Relaxed point defects in Ga3Pt5 (Cmmm)

Each is one defect in a periodic cell, named by the atoms that it adds and removes. Nearby atoms may have rearranged, and its site needn't be the most stable one. Unless it was free, the lattice is the bulk crystal's, which may come from another functional.

One Ga vacancy (Ga23Pt40), relaxed in r2SCAN:
63
Lattice="7.4905 0 7.9113 -7.4905 -8.03 0 -14.9811 -16.0601 -15.8226" pbc="T T T"
Pt -17.119 -20.21 -13.845
Pt -13.285 -16.113 -13.845
Pt -14.981 -19.979 -11.882
Pt -12.986 -14.028 -11.904
Pt -13.504 -16.099 -10.002
Ga -14.981 -21.793 -9.916
Ga -14.981 -18.355 -9.922
Ga -11.236 -17.808 -9.889
Ga -11.236 -14.329 -9.889
Pt -9.717 -12.032 -9.888
Pt -14.981 -20.202 -7.98
Pt -11.321 -16.079 -7.993
Ga -11.251 -20.063 -7.855
Pt -13.216 -18.063 -7.917
Pt -9.489 -18.115 -7.851
Ga -14.981 -16.079 -7.923
Pt -9.485 -14.028 -7.874
Ga -11.22 -12.033 -7.855
Pt -9.255 -10.033 -7.917
Ga -7.491 -15.668 -7.704
Pt -12.911 -20.045 -5.933
Ga -11.327 -17.781 -5.933
Pt -9.187 -16.113 -5.933
Ga -11.232 -14.357 -5.933
Pt -9.56 -12.015 -5.933
Ga -7.491 -10.442 -5.933
Pt -5.9 -8.003 -5.933
Ga -7.491 -15.668 -4.163
Ga -11.251 -20.063 -4.011
Pt -9.489 -18.115 -4.016
Pt -9.485 -14.028 -3.993
Ga -11.22 -12.033 -4.011
Pt -7.491 -12.172 -3.887
Pt -9.255 -10.033 -3.949
Pt -5.726 -10.033 -3.949
Ga -7.491 -8.048 -3.944
Pt -3.831 -8.049 -3.874
Pt -8.967 -16.099 -2.091
Ga -7.491 -13.763 -1.951
Pt -5.264 -12.032 -1.979
Ga -3.745 -9.778 -1.978
Ga -3.745 -6.299 -1.978
Pt -2.226 -4.002 -1.979
Ga -7.491 -10.325 -1.945
Pt -6.014 -8.069 -1.865
Pt -5.703 -14.078 -0.062
Pt -3.66 -8.049 -0.082
Pt -1.787 -6.048 -0.062
Pt -5.496 -5.998 0.037
Pt 0 -3.919 0.016
Pt -5.492 -10.085 0.061
Pt -5.353 -12.18 1.978
Ga -3.654 -9.751 1.978
Pt -1.591 -8.003 1.978
Ga -3.749 -6.327 1.978
Ga 0 -5.749 1.978
Ga 0 -2.168 1.978
Pt 1.999 -2.055 3.895
Pt -3.66 -8.049 4.037
Pt -1.787 -6.048 4.017
Pt 1.787 -6.048 4.017
Pt 2.226 -4.002 5.935
Pt -1.477 -8.069 6.046
